Relaxed structures from a DFT study of Ti on Hf's site next to interstitial F in HfO2 (P21/c)

They can include metastable forms and reference structures, such as a clean host or a free molecule. Learned potentials proposed many of the starting structures, and made any amorphous part.

A periodic cell (FHf47O96Ti, charge -1), relaxed in r2SCAN:
145
Lattice="-4.2421 10.3633 -5.2226 4.2421 10.3633 5.2226 11.0983 -5.1817 -5.2226" pbc="T T T"
Hf 7.737 7.567 -8.912
O 6.171 6.441 -7.941
O 6.662 3.916 -7.721
O 6.659 9.097 -7.713
O 8.495 1.708 -7.027
O 3.333 6.889 -7.036
O 8.506 6.904 -7.038
Hf 5.076 2.801 -6.749
Hf -0.01 7.981 -6.749
Hf 5.026 7.99 -6.693
Hf 7.304 0.213 -6.307
Hf 2.175 5.372 -6.309
Hf 7.323 5.399 -6.324
O 4.047 9.769 -6.267
Hf 7.278 10.57 -6.299
O 3.92 4.331 -6.054
O 9.028 -0.865 -6.019
O 9.047 4.309 -6.034
O -1.178 9.493 -6.026
O 9.032 9.495 -6.034
O 0.625 6.523 -5.361
O 5.803 6.466 -5.363
O 10.884 6.505 -5.36
O 10.856 -3.836 -5.322
O 5.727 1.326 -5.345
O 10.857 1.33 -5.343
O 0.615 11.711 -5.344
O 5.741 11.727 -5.325
O 10.868 11.688 -5.327
O 6.227 3.835 -5.122
O 1.174 9.044 -5.103
O 6.259 9.051 -5.088
F 3.971 7.971 -4.784
O 2.938 11.251 -4.472
O 8.033 0.852 -4.39
O 8.078 6.06 -4.419
O -2.168 11.229 -4.402
O 8.056 11.234 -4.41
O 2.816 5.876 -4.326
Hf 4.591 10.086 -4.156
Hf 9.761 -0.232 -4.112
Hf 4.649 4.965 -4.133
Hf 9.776 4.969 -4.138
Hf -0.438 10.133 -4.131
Hf 9.761 10.136 -4.137
Hf 9.766 15.328 -4.116
Hf 6.87 2.393 -3.713
Hf 11.983 2.376 -3.679
Hf 6.836 7.535 -3.699
Hf 1.925 7.61 -3.68
Hf 12.014 7.563 -3.701
Hf 1.755 12.733 -3.723
Hf 6.855 12.722 -3.704
Hf 11.989 12.729 -3.695
O 8.604 -1.775 -3.445
O 3.51 3.395 -3.449
O 8.608 3.454 -3.444
O -1.639 8.635 -3.426
O 8.575 8.648 -3.416
O -1.625 13.84 -3.431
O 3.475 13.812 -3.427
O 8.588 13.81 -3.423
O 3.242 9.068 -2.949
O 5.303 6.411 -2.761
O 5.295 1.246 -2.741
O 10.408 1.261 -2.723
O 10.435 6.449 -2.738
O 0.294 6.483 -2.735
O 0.201 11.622 -2.738
O 5.297 11.56 -2.747
O 10.412 11.615 -2.723
O 5.281 16.789 -2.745
O 5.792 -1.265 -2.511
O 0.695 3.949 -2.496
O 5.778 3.93 -2.51
O 10.9 3.932 -2.485
O 5.689 9.02 -2.458
O 0.64 9.112 -2.482
O 10.911 9.109 -2.502
O 0.694 14.292 -2.503
O 5.778 14.267 -2.495
O 2.501 1.727 -1.794
O 12.725 1.708 -1.789
O 7.545 1.847 -1.794
O 7.618 6.903 -1.814
O 12.745 6.909 -1.798
O 2.634 6.95 -1.794
O 2.523 12.034 -1.827
O 7.587 12.083 -1.792
O 2.501 17.268 -1.809
Hf -0.877 2.83 -1.515
Hf 4.227 2.808 -1.53
Hf 9.312 2.828 -1.513
Hf -0.884 7.987 -1.523
Hf 9.329 7.989 -1.541
Hf -0.884 13.18 -1.534
Hf 4.216 13.151 -1.526
Ti 4.104 8.156 -1.446
Hf 1.337 0.223 -1.062
Hf 6.454 0.247 -1.141
Hf 1.359 5.436 -1.102
Hf 6.385 5.448 -1.116
Hf 11.554 5.402 -1.087
Hf 6.405 10.546 -1.103
Hf 1.334 10.564 -1.091
Hf 1.34 15.762 -1.087
O 3.056 4.332 -0.833
O 13.27 4.315 -0.786
O 8.148 4.355 -0.827
O 8.141 9.488 -0.821
O 3.051 14.663 -0.807
O 2.981 9.357 -0.591
O 9.978 6.52 -0.127
O 4.843 6.586 -0.139
O 4.846 11.677 -0.117
O 0.262 3.868 0.11
O 5.354 3.867 0.106
O 10.457 3.861 0.119
O 0.251 9.023 0.129
O 10.46 9.027 0.101
O 5.328 9.054 0.122
O 0.249 14.204 0.111
O 5.344 14.178 0.105
O 0.243 19.392 0.126
O 12.281 6.033 0.813
O 2.08 6.081 0.793
O 7.149 6.054 0.8
O 7.151 11.201 0.806
O 2.09 11.251 0.804
O 2.091 16.415 0.81
Hf 3.795 4.988 1.074
Hf 8.872 4.967 1.071
Hf 8.887 10.139 1.076
Hf 3.831 15.357 1.089
Hf 3.794 10.142 1.162
Hf 11.107 7.546 1.51
Hf 5.985 7.56 1.505
Hf 6.011 12.727 1.518
O 7.717 8.633 1.793
O 2.628 13.847 1.812
O 2.581 8.669 1.889
O 4.427 6.443 2.497
O 4.44 11.637 2.525
O 4.926 9.109 2.75
Hf 3.34 7.985 3.727

A periodic cell (FHf47O96Ti, charge -2, net moment 1 μB), relaxed in r2SCAN:
145
Lattice="-4.2421 10.3633 -5.2226 4.2421 10.3633 5.2226 11.0983 -5.1817 -5.2226" pbc="T T T"
Hf 7.739 7.564 -8.91
O 6.17 6.439 -7.937
O 6.656 3.915 -7.717
O 6.66 9.096 -7.714
O 8.485 1.706 -7.027
O 3.336 6.901 -7.019
O 8.507 6.897 -7.035
Hf 5.069 2.798 -6.749
Hf -0.009 7.987 -6.746
Hf 5.034 7.994 -6.678
Hf 7.303 0.21 -6.309
Hf 2.175 5.381 -6.302
Hf 7.324 5.396 -6.318
Hf 7.279 10.564 -6.296
O 4.019 9.74 -6.233
O 3.92 4.331 -6.051
O 9.027 -0.869 -6.02
O 9.039 4.301 -6.031
O -1.19 9.489 -6.027
O 9.038 9.489 -6.036
O 0.619 6.524 -5.366
O 5.808 6.46 -5.357
O 10.893 6.496 -5.363
O 0.605 11.707 -5.352
O 10.849 -3.844 -5.324
O 5.734 1.328 -5.346
O 10.855 1.322 -5.345
O 5.751 11.731 -5.334
O 10.862 11.686 -5.321
O 6.223 3.836 -5.118
O 6.262 9.047 -5.105
O 1.159 9.054 -5.112
F 4.02 7.952 -4.719
O 2.954 11.314 -4.501
O 8.039 0.852 -4.397
O 8.081 6.06 -4.417
O -2.177 11.226 -4.406
O 8.057 11.226 -4.406
O 2.819 5.885 -4.337
Hf 9.765 -0.235 -4.116
Hf 4.646 4.967 -4.127
Hf 9.787 4.974 -4.149
Hf -0.446 10.134 -4.13
Hf 4.56 10.074 -4.129
Hf 9.763 10.13 -4.139
Hf 9.765 15.327 -4.113
Hf 6.876 2.394 -3.715
Hf 11.986 2.37 -3.683
Hf 6.831 7.548 -3.694
Hf 1.939 7.638 -3.664
Hf 12.017 7.555 -3.71
Hf 1.757 12.739 -3.721
Hf 6.851 12.715 -3.704
Hf 11.981 12.728 -3.693
O 8.604 -1.768 -3.432
O 3.505 3.405 -3.442
O 8.613 3.457 -3.446
O -1.659 8.64 -3.426
O 8.586 8.635 -3.423
O -1.627 13.826 -3.428
O 3.471 13.838 -3.414
O 8.587 13.807 -3.425
O 3.145 9.168 -2.987
O 0.206 11.624 -2.755
O 5.299 1.25 -2.744
O 10.41 1.256 -2.727
O 5.308 6.406 -2.741
O 10.438 6.447 -2.738
O 0.26 6.483 -2.739
O 5.284 11.583 -2.744
O 10.405 11.612 -2.722
O 5.292 16.795 -2.742
O 5.798 -1.26 -2.51
O 0.696 3.948 -2.497
O 5.782 3.926 -2.505
O 10.904 3.932 -2.486
O 0.604 9.104 -2.484
O 5.732 9.059 -2.505
O 10.911 9.109 -2.502
O 0.689 14.299 -2.5
O 5.786 14.273 -2.495
O 2.503 1.72 -1.798
O 12.722 1.708 -1.783
O 7.563 1.831 -1.814
O 2.599 6.91 -1.819
O 7.621 6.906 -1.811
O 12.742 6.912 -1.794
O 2.516 12.068 -1.822
O 7.587 12.081 -1.796
O 2.504 17.267 -1.806
Hf -0.876 2.824 -1.521
Hf 4.223 2.809 -1.528
Hf 9.32 2.825 -1.516
Hf -0.888 7.981 -1.524
Hf 9.331 7.988 -1.541
Ti 4.157 8.057 -1.475
Hf -0.873 13.162 -1.533
Hf 4.22 13.158 -1.525
Hf 1.328 0.221 -1.07
Hf 6.447 0.257 -1.137
Hf 1.356 5.437 -1.112
Hf 6.394 5.443 -1.102
Hf 11.555 5.403 -1.087
Hf 1.402 10.526 -1.104
Hf 6.395 10.532 -1.109
Hf 1.34 15.764 -1.084
O 3.052 4.321 -0.822
O 8.152 4.343 -0.82
O 13.268 4.318 -0.785
O 8.159 9.498 -0.829
O 3.052 14.673 -0.804
O 3.003 9.408 -0.595
O 4.861 6.52 -0.085
O 9.986 6.523 -0.127
O 4.858 11.684 -0.117
O 0.254 3.854 0.112
O 5.358 3.854 0.107
O 10.465 3.863 0.12
O 0.252 9.011 0.126
O 10.468 9.026 0.105
O 5.405 9.064 0.145
O 0.253 14.201 0.111
O 5.345 14.183 0.107
O 0.236 19.39 0.128
O 12.281 6.036 0.821
O 2.074 6.068 0.8
O 7.182 6.07 0.798
O 7.171 11.218 0.802
O 2.095 11.257 0.817
O 2.083 16.415 0.813
Hf 3.799 4.988 1.081
Hf 8.884 4.968 1.076
Hf 3.797 10.115 1.129
Hf 8.887 10.141 1.074
Hf 3.83 15.364 1.091
Hf 5.988 7.559 1.507
Hf 11.111 7.552 1.517
Hf 6.008 12.721 1.514
O 7.728 8.635 1.797
O 2.627 13.85 1.813
O 2.581 8.656 1.89
O 4.423 6.443 2.516
O 4.442 11.635 2.521
O 4.922 9.1 2.754
Hf 3.338 7.982 3.728

A periodic cell (FHf47O96Ti, charge -3, net moment 2 μB), relaxed in r2SCAN:
145
Lattice="-4.2421 10.3633 -5.2226 4.2421 10.3633 5.2226 11.0983 -5.1817 -5.2226" pbc="T T T"
Hf 7.741 7.564 -8.914
O 6.17 6.441 -7.939
O 6.649 3.914 -7.714
O 6.663 9.099 -7.726
O 8.479 1.71 -7.025
O 3.338 6.91 -7.011
O 8.505 6.897 -7.035
Hf 5.06 2.794 -6.747
Hf -0.003 7.989 -6.74
Hf 5.041 7.997 -6.678
Hf 7.302 0.211 -6.307
Hf 2.175 5.389 -6.297
Hf 7.326 5.394 -6.317
Hf 7.282 10.561 -6.3
O 4.01 9.729 -6.221
O 3.919 4.329 -6.052
O 9.027 -0.867 -6.022
O 9.037 4.297 -6.035
O -1.198 9.483 -6.025
O 9.046 9.494 -6.045
O 0.611 6.516 -5.375
O 5.806 6.457 -5.362
O 10.892 6.496 -5.364
O 0.601 11.703 -5.356
O 10.846 -3.849 -5.326
O 5.735 1.33 -5.346
O 10.851 1.319 -5.342
O 5.756 11.73 -5.336
O 10.859 11.688 -5.314
O 6.222 3.835 -5.116
O 6.269 9.037 -5.142
O 1.154 9.06 -5.116
F 4.04 7.954 -4.682
O 2.97 11.351 -4.521
O 8.042 0.853 -4.399
O 8.088 6.055 -4.428
O -2.18 11.224 -4.409
O 8.054 11.218 -4.404
O 2.826 5.893 -4.344
Hf 9.791 4.976 -4.155
Hf 9.772 -0.234 -4.123
Hf 4.649 4.967 -4.124
Hf -0.445 10.132 -4.13
Hf 4.566 10.079 -4.123
Hf 9.764 10.128 -4.141
Hf 9.764 15.328 -4.11
Hf 6.877 2.394 -3.715
Hf 11.989 2.37 -3.684
Hf 6.832 7.553 -3.701
Hf 12.017 7.558 -3.71
Hf 1.759 12.74 -3.721
Hf 6.848 12.711 -3.701
Hf 11.978 12.729 -3.689
Hf 1.979 7.663 -3.629
O 8.606 -1.764 -3.431
O 3.502 3.411 -3.437
O 8.614 3.46 -3.446
O -1.669 8.646 -3.425
O 8.613 8.616 -3.442
O -1.627 13.816 -3.43
O 8.586 13.803 -3.427
O 3.465 13.86 -3.405
O 3.128 9.238 -2.997
O 0.202 11.631 -2.767
O 5.302 1.249 -2.745
O 10.411 1.256 -2.728
O 5.326 6.391 -2.745
O 10.446 6.444 -2.739
O 0.224 6.485 -2.744
O 5.266 11.606 -2.742
O 10.401 11.611 -2.72
O 5.299 16.8 -2.743
O 5.84 9.095 -2.583
O 5.802 -1.259 -2.509
O 5.784 3.918 -2.5
O 10.904 3.933 -2.483
O 0.701 3.953 -2.501
O 0.594 9.108 -2.487
O 10.917 9.114 -2.5
O 0.687 14.305 -2.498
O 5.789 14.279 -2.494
O 2.504 1.715 -1.8
O 12.718 1.713 -1.777
O 7.574 1.821 -1.826
O 2.556 6.913 -1.823
O 7.64 6.899 -1.825
O 12.743 6.918 -1.786
O 2.51 12.082 -1.819
O 7.582 12.078 -1.799
O 2.507 17.264 -1.807
Hf -0.87 2.828 -1.523
Hf 4.223 2.813 -1.525
Hf 9.322 2.827 -1.517
Hf -0.884 7.977 -1.527
Ti 4.255 8.044 -1.455
Hf 9.331 7.989 -1.545
Hf -0.867 13.154 -1.535
Hf 4.219 13.163 -1.522
Hf 1.325 0.221 -1.073
Hf 6.445 0.26 -1.133
Hf 11.557 5.406 -1.087
Hf 1.364 5.457 -1.123
Hf 6.396 5.453 -1.097
Hf 1.431 10.509 -1.101
Hf 6.373 10.516 -1.116
Hf 1.338 15.766 -1.081
O 3.054 4.319 -0.818
O 8.153 4.338 -0.816
O 13.267 4.322 -0.779
O 8.162 9.495 -0.83
O 3.047 14.676 -0.799
O 2.982 9.414 -0.568
O 9.994 6.527 -0.13
O 4.853 11.69 -0.113
O 4.874 6.48 -0.037
O 0.246 3.843 0.11
O 5.362 3.844 0.108
O 10.468 3.863 0.121
O 0.245 9.007 0.128
O 10.472 9.029 0.107
O 0.256 14.202 0.11
O 5.347 14.186 0.107
O 0.233 19.389 0.134
O 5.446 9.09 0.18
O 12.281 6.036 0.829
O 2.069 6.062 0.809
O 7.213 6.095 0.788
O 7.183 11.234 0.798
O 2.093 11.269 0.83
O 2.076 16.417 0.816
Hf 3.804 4.988 1.085
Hf 8.889 4.97 1.077
Hf 3.791 10.109 1.122
Hf 8.881 10.141 1.071
Hf 3.834 15.372 1.093
Hf 5.988 7.558 1.511
Hf 11.112 7.558 1.519
Hf 6.007 12.719 1.511
O 7.732 8.64 1.807
O 2.627 13.856 1.817
O 2.573 8.658 1.905
O 4.414 6.447 2.534
O 4.443 11.638 2.523
O 4.916 9.097 2.764
Hf 3.337 7.983 3.733
